Relaxed structures: amorphous Al53Si35Ca12 oxide

A learned potential made each cell by melting and quenching, and DFT then relaxed it at 0 K.

A cell of the glass, with its volume free (Al20Ca5O61Si13), relaxed in r2SCAN+rVV10:
99
Lattice="10.7331 0 0 0 10.7331 0 0 0 10.7331" pbc="T T T"
Al 9.353 6.302 0.058
O 8.266 7.807 0.081
Al 3.034 9.494 0.334
O 1.405 2.881 0.509
O 0.022 7.189 0.624
Si 6.66 7.953 0.643
Si 1.567 6.651 0.694
Al 1.58 1.062 0.805
O 6.612 9.544 0.918
O 2.581 7.845 0.968
O 8.613 5.207 1.144
Si 7.856 3.8 1.161
O 3.805 3.588 1.254
O 1.563 10.039 1.316
O 6.324 3.977 1.643
O 4.059 9.615 1.739
O 1.79 5.487 1.819
O 6.275 7.094 1.913
Al 2.135 3.512 1.964
Ca 10.247 9.342 1.969
Al 5.603 10.14 2.224
O 8.59 2.922 2.348
Si 4.899 4.014 2.357
O 2.043 1.669 2.505
Al 2.617 8.915 2.751
O 5.924 0.928 2.953
O 4.499 5.448 2.972
O 0.959 8.191 3.172
Al 5.197 7.161 3.316
Al 2.688 5.835 3.405
O 3.444 7.496 3.481
O 0.236 0.204 3.644
O 4.707 2.964 3.607
O 2.397 4.04 3.647
O 5.94 9.076 3.64
Si 1.785 0.717 3.86
Si 8.463 3.203 3.947
O 8.449 10.062 3.878
O 2.76 10.207 3.944
Si 5.82 1.774 4.346
O 8.804 4.736 4.326
O 9.659 7.186 4.411
O 7.001 2.9 4.524
Si 0.545 7.608 4.612
Si 7.021 9.79 4.619
Al 9.603 0.413 4.656
O 9.488 2.237 4.734
O 1.363 6.123 4.72
Al 3.272 2.993 4.822
O 5.734 6.736 4.919
O 2.025 1.704 5.14
O 6.585 0.477 5.335
Si 9.094 5.971 5.287
O 4.679 1.933 5.598
O 0.708 8.506 5.881
O 7.167 8.807 5.932
Si 6.509 7.328 6.133
O 2.802 3.924 6.246
Al 1.247 5.003 6.158
O 7.802 6.283 6.309
O 9.534 0.457 6.371
O 0.401 3.446 6.495
O 10.084 5.673 6.558
Al 9.894 2.199 6.661
Al 4.78 1.379 7.241
Al 1.853 2.637 7.219
O 1.922 6.077 7.439
Ca 7.651 0.396 7.51
O 5.647 7.383 7.548
O 8.588 2.716 7.745
O 4.728 10.399 7.715
O 3.125 1.543 7.879
Ca 0.621 7.929 7.903
Al 8.814 5.846 7.968
O 0.37 1.598 8.062
O 5.894 2.246 8.326
O 9.077 7.539 8.298
O 7.086 5.086 8.556
O 1.421 10.007 8.621
O 1.974 3.758 8.728
Si 2.534 5.29 8.707
Al 5.335 8.924 8.676
Al 3.119 10.606 8.686
Al 7.285 3.28 8.764
Al 5.65 6.1 8.849
O 4.161 5.197 8.927
O 6.951 9.517 8.855
O 9.527 10.118 8.904
Si 0.164 0.243 9.002
Al 8.445 8.796 9.254
O 9.695 5.286 9.388
O 3.742 9.054 9.478
Ca 10.513 3.201 9.768
Ca 3.708 2.782 9.922
O 1.872 6.076 9.952
O 5.815 7.417 10.038
O 3.013 0.594 10.397
O 7.892 3.072 10.436
O 0.104 0.825 10.512

A cell of the glass, with its volume free (Al20Ca4O62Si14), relaxed in r2SCAN+rVV10:
100
Lattice="10.6375 0 0 0 10.6375 0 0 0 10.6375" pbc="T T T"
Al 3.345 0.773 0.647
Al 5.76 4.562 0.657
O 3.99 7.505 0.825
Al 8.79 0.227 0.869
O 7.022 0.69 0.856
O 10.343 9.721 0.858
O 5.68 2.879 1.049
Si 5.138 8.634 1.021
Si 9.885 3.252 1.281
O 8.141 7.084 1.253
O 4.592 10.104 1.297
O 9.78 1.654 1.408
O 0.785 3.739 1.412
Al 2.377 7.641 1.46
O 6.056 5.616 2.064
O 6.076 8.294 2.331
O 2.941 1.113 2.424
O 2.012 6.196 2.352
Si 7.032 6.912 2.391
O 9.057 3.948 2.542
Al 10.165 9.137 2.487
Al 1.86 4.422 2.566
O 2.125 8.904 2.596
O 8.566 10.042 2.561
Ca 6.308 0.189 2.985
O 3.344 3.669 3.031
O 10.233 7.571 3.1
Al 2.007 10.492 3.264
O 0.275 10.538 3.425
O 8.195 1.752 3.691
Al 0.822 6.599 3.674
Al 9.305 0.436 3.857
Si 8.423 3.326 3.904
O 7.5 6.81 3.933
Al 3.408 2.143 3.99
Ca 5.075 4.809 3.997
O 0.986 4.824 4.083
O 7.118 4.095 4.402
O 5.102 1.788 4.453
O 2.555 0.663 4.837
O 1.338 6.918 5.346
O 9.017 10.223 5.304
O 9.273 3.475 5.352
O 5.331 6.776 5.419
O 2.951 3.318 5.535
Si 6.945 6.924 5.458
O 6.385 10.491 5.497
Al 1.728 5.037 5.675
Si 5.81 1.361 5.912
O 0.425 1.61 5.854
Si 7.748 9.831 6.144
Si 1.63 0.531 6.223
O 7.458 8.257 6.161
O 1.116 9.616 6.181
O 7.13 2.17 6.345
Al 7.208 3.926 6.259
O 5.409 4.11 6.329
Si 10.363 2.946 6.448
O 7.563 5.765 6.454
Si 1.695 8.115 6.479
O 3.285 8.261 6.458
O 3.232 5.467 6.616
Si 3.896 3.933 6.722
O 0.621 4.274 6.776
Al 4.324 6.948 6.966
O 4.729 1.281 7.082
O 2.195 0.995 7.683
O 8.003 10.245 7.684
O 1.041 7.4 7.806
O 9.828 2.612 7.935
O 5.741 6.446 8.045
O 7.875 4.224 8.085
O 3.635 3.402 8.235
Si 7.204 5.732 8.351
Al 3.737 1.563 8.489
Ca 10.16 5.194 8.655
O 3.626 7.122 8.752
O 10.558 9.853 8.808
O 8.375 6.774 8.884
Si 8.976 10.187 8.94
Al 8.444 2.717 9.098
Al 1.992 6.82 9.148
O 6.784 2.372 9.373
Ca 0.698 1.518 9.548
O 1.637 5.133 9.452
O 9.007 1.004 9.709
Al 2.939 4.026 9.812
Al 4.942 6.588 9.778
O 4.698 1.038 9.98
O 6.583 5.484 10.01
O 8.303 9.321 10.132
Al 0.844 9.364 10.248
O 2.677 2.352 10.265
Al 7.766 7.673 10.303
O 5.985 8.071 10.325
O 9.358 3.656 10.397
O 2.125 10.491 10.432
O 4.203 5.015 10.53
Si 6.095 1.697 10.625
O 1.433 7.732 10.566

A cell of the glass, with its volume free (Al20Ca5O61Si13), relaxed in r2SCAN+rVV10:
99
Lattice="10.8059 0 0 0 10.8059 0 0 0 10.8059" pbc="T T T"
O 5.998 4.735 0.081
O 10.189 9.823 0.642
O 4.673 0.024 0.768
Ca 3.38 8.766 0.781
Al 7.403 4.714 1.039
O 8.674 5.872 0.978
Al 9.028 8.477 0.953
Al 9.808 0.802 1.064
O 7.802 2.947 1.175
Al 1.826 5.462 1.224
O 3.157 4.337 1.447
Ca 4.816 6.021 1.838
O 10.368 7.519 1.77
O 0.28 4.903 1.88
O 2.146 7.047 1.874
Si 9.895 5.932 2.028
O 1.703 9.807 2.129
O 0.232 1.386 2.297
O 2.889 1.301 2.424
O 8.803 0.414 2.467
Al 4.678 0.482 2.522
O 5.122 2.261 2.501
Al 3.486 3.007 2.484
O 8.213 8.686 2.643
Al 6.754 2.868 2.663
O 6.74 4.668 2.73
O 4.697 8.046 2.731
Al 1.109 8.213 2.703
Si 1.498 0.49 2.773
O 6.263 10.64 2.816
Si 7.729 10.238 3.108
O 9.306 6.072 3.573
Al 9.194 7.802 3.944
O 7.639 2.268 4.009
O 3.141 3.724 3.981
O 10.667 8.72 4.037
Al 3.979 8.659 4.112
O 2.213 8.149 4.186
O 4.071 10.45 4.185
O 1.216 0.303 4.369
Ca 9.796 1.499 4.405
O 8.055 10.283 4.747
Ca 7.805 4.806 4.902
Al 0.605 9.757 5.302
Si 2.844 3.354 5.485
O 5.892 3.389 5.494
O 8.498 7.849 5.545
Al 6.919 1.984 5.629
O 1.229 3.591 5.741
Si 2.155 7.557 5.737
O 3.82 7.586 5.744
Al 4.179 0.467 5.779
O 6.108 8.841 5.819
O 3.245 1.881 5.936
Si 7.724 9.2 5.943
O 1.308 6.206 5.967
O 5.992 5.809 6.064
O 10.227 10.732 6.2
O 5.908 0.687 6.263
O 8.376 2.522 6.371
O 3.662 4.439 6.416
Al 5.397 7.356 6.485
O 1.457 8.781 6.511
Si 5.28 4.403 6.579
Si 0.706 4.836 6.66
O 9.919 4.688 6.868
O 3.988 10.135 7.116
O 7.689 9.775 7.483
Al 5.764 9.975 7.499
Si 10.706 0.497 7.63
Al 9.184 3.243 7.723
O 1.493 0.373 7.837
O 10.491 2.066 7.913
O 5.758 4.095 8.055
O 1.457 4.635 8.093
O 5.653 7.907 8.112
O 3.532 6.428 8.427
Al 2.795 10.169 8.548
O 9.986 10.313 8.806
Ca 1.781 2.31 9.127
Si 2.589 5.266 9.109
O 8.335 3.332 9.214
Si 4.495 7.54 9.23
O 6.113 10.583 9.198
O 3.601 0.847 9.33
O 3.802 8.97 9.354
Al 8.007 10.089 9.381
O 3.464 3.935 9.483
Al 5.214 3.822 9.664
O 1.582 9.561 9.856
Si 4.998 0.638 10.114
Si 0.243 10.325 10.139
O 5.783 2.126 10.155
Al 7.622 2.277 10.341
O 1.728 5.78 10.331
O 8.084 8.67 10.36
O 8.361 0.71 10.521
O 0.32 1.097 10.548
O 4.727 7.085 10.72

A cell of the glass, with its volume free (Al20Ca4O60Si13), relaxed in r2SCAN+rVV10:
97
Lattice="10.7691 0 0 0 10.7691 0 0 0 10.7691" pbc="T T T"
O 4.571 4.102 0.076
Al 0.749 4.982 0.085
O 9.735 4.386 0.201
Si 8.817 10.311 0.16
Al 8.306 5.393 0.288
Si 3.897 5.597 0.486
O 8.874 7.034 0.483
O 2.314 5.669 0.591
Al 5.96 3.177 0.866
O 9.769 0.505 1.056
O 6.907 4.699 1.097
O 7.932 9.465 1.19
Si 4.798 0.705 1.503
O 6.194 1.572 1.563
O 3.682 1.921 1.841
Al 9.738 3.719 1.841
O 0.721 3.844 1.889
O 4.446 6.084 1.926
Al 8.28 7.947 1.869
O 6.749 7.259 2.342
O 8.971 5.132 2.498
Al 6.071 5.553 2.455
Si 9.703 0.772 2.642
O 9.096 2.318 2.635
O 5.41 3.777 2.659
O 4.804 10.392 2.671
Si 4.034 2.966 3.036
O 0.41 0.68 3.239
Ca 2.774 7.001 3.322
O 9.318 7.814 3.336
O 2.853 4 3.372
Si 1.217 4.162 3.428
O 0.751 5.736 3.628
O 8.756 10.638 3.614
Ca 7.156 2.237 3.701
Al 9.743 6.104 3.721
O 2.356 9.352 3.732
Al 6.29 7.638 4.022
Al 4.024 9.65 4.017
O 4.651 2.009 4.193
O 6.391 5.843 4.242
O 4.652 8.067 4.211
Al 1.086 10.337 4.334
O 0.585 3.25 4.551
Al 8.939 9.22 4.713
O 8.921 5.418 5.111
O 7.398 8.403 5.061
O 0.065 9.021 5.112
Si 7.367 5.244 5.43
O 6.582 0.898 5.456
Si 4.982 1.248 5.586
O 6.671 3.758 5.597
O 2.185 7.088 5.559
O 4.093 10.633 5.614
O 1.448 0.711 5.678
O 3.978 5.09 5.692
O 9.189 1.844 5.763
Al 0.219 2.099 5.801
Si 1.037 8.148 6.192
Si 8.041 0.89 6.386
O 8.572 10.142 6.378
Al 5.1 3.967 6.456
Si 3.159 6.167 6.58
O 4.447 2.293 6.656
O 7.097 5.994 6.841
Al 2.616 10.736 6.825
O 1.93 9.195 6.986
O 0.088 7.242 7.073
O 0.709 2.554 7.395
O 4.125 7.158 7.397
Ca 7.089 8.618 7.355
O 2.128 5.395 7.595
O 7.307 1.411 7.742
O 9.847 4.857 7.962
O 4.888 4.302 8.116
Al 8.354 5.829 8.059
Al 0.53 5.915 8.107
O 3.303 0.434 8.383
Ca 2.816 3.097 8.376
O 8.629 7.471 8.51
Al 10.484 3.29 8.627
O 5.268 9.274 8.744
Al 4.236 7.762 9.002
O 9.164 2.41 9.235
Si 7.704 1.805 9.278
Si 4.019 10.156 9.449
Al 5.786 4.653 9.493
O 7.436 5.294 9.468
O 1.092 3.84 9.594
O 0.288 6.495 9.786
Al 9.741 7.73 9.827
O 3.125 8.846 9.83
O 6.57 2.835 9.935
O 4.704 6.365 10.019
O 9.824 9.423 10.046
O 7.739 0.403 10.066
O 4.474 0.236 10.763

A cell of the glass, with its volume free (Al20Ca5O61Si13), relaxed in r2SCAN+rVV10:
99
Lattice="10.8403 0 0 0 10.8403 0 0 0 10.8403" pbc="T T T"
O 8.225 0.341 0.194
O 10.83 9.665 0.237
Si 5.022 6.016 0.269
O 10.812 7.003 0.318
Al 6.127 3.229 0.373
O 7.953 3.063 0.501
Si 0.777 5.573 0.544
Si 7.531 7.174 0.475
O 2.239 8.376 0.518
O 8.385 5.882 0.573
Al 9.247 9.817 0.737
O 10.629 4.441 1.122
O 5.654 4.753 1.086
O 6.125 9.976 1.095
O 5.261 1.959 1.357
Al 8.913 4.441 1.375
O 2.042 5.864 1.497
O 4.478 7.005 1.484
Al 2.751 7.496 1.91
Al 5.303 8.69 1.904
O 6.863 7.598 1.964
Ca 7.248 0.723 2.32
O 3.723 9.104 2.4
O 3.118 3.334 2.478
O 9.253 10.041 2.463
Si 4.271 2.247 2.689
O 8.475 4.281 3.012
O 3.407 0.933 3.135
O 1.17 9.862 3.061
Ca 4.178 5.154 3.204
Al 2.834 10.146 3.409
Si 10.502 10.143 3.527
Si 6.957 7.436 3.609
O 2.674 7.084 3.658
Ca 1.438 2.565 3.842
O 5.333 2.889 3.771
O 8.488 7.391 3.929
O 6.003 8.756 3.921
O 10.511 0.864 4.038
O 6.304 6.01 4.045
O 7.742 1.457 4.365
Al 7.776 4.99 4.364
O 0.214 6.324 4.646
Si 1.806 6.395 4.833
O 10.15 9.164 4.783
O 2.566 4.913 4.968
Al 6.351 2.267 5.113
O 3.402 9.64 5.055
O 5.336 0.638 5.215
Al 9.272 1.412 5.163
Al 9.671 7.261 5.214
Al 5.208 9.724 5.236
O 7.481 3.69 5.61
O 2.725 2.316 5.817
O 10.243 2.715 5.812
O 8.506 5.81 5.835
O 2.072 7.197 6.242
Al 4.166 1.458 6.33
O 8.972 0.169 6.44
Al 2.584 3.951 6.449
Al 2.488 8.875 6.372
O 5.396 2.702 6.619
Al 10.201 9.564 6.557
O 1.105 9.909 6.687
Si 7.981 4.656 6.897
O 9.833 7.876 6.858
O 5.436 9.179 6.857
O 0.996 4.458 7.03
Si 10.633 3.381 7.221
O 9.342 4.266 7.744
O 4.203 0.586 7.825
O 3.587 4.167 7.895
O 6.724 4.821 7.865
Ca 0.333 6.489 8.007
O 3.106 9.162 8.002
Si 8.756 0.219 8.113
Al 5.371 3.714 8.069
Si 4.595 9.838 8.073
O 0.433 2.321 8.249
O 10.187 10.3 8.368
Al 1.181 9.968 8.498
O 7.539 10.182 8.635
O 8.621 1.727 8.671
O 0.933 8.326 9.093
O 1.771 0.435 9.5
Al 2.765 4.418 9.508
O 5.468 2.898 9.632
O 5.174 9.871 9.582
Si 1.032 1.88 9.703
O 1.237 5.226 9.816
Ca 3.994 1.069 10.149
O 2.356 2.787 10.079
O 3.975 5.511 10.061
Al 6.851 9.939 10.249
Al 8.916 1.869 10.386
O 6.187 6.946 10.426
O 10.623 1.885 10.72
Si 0.803 8.34 10.71
O 8.142 8.601 10.817
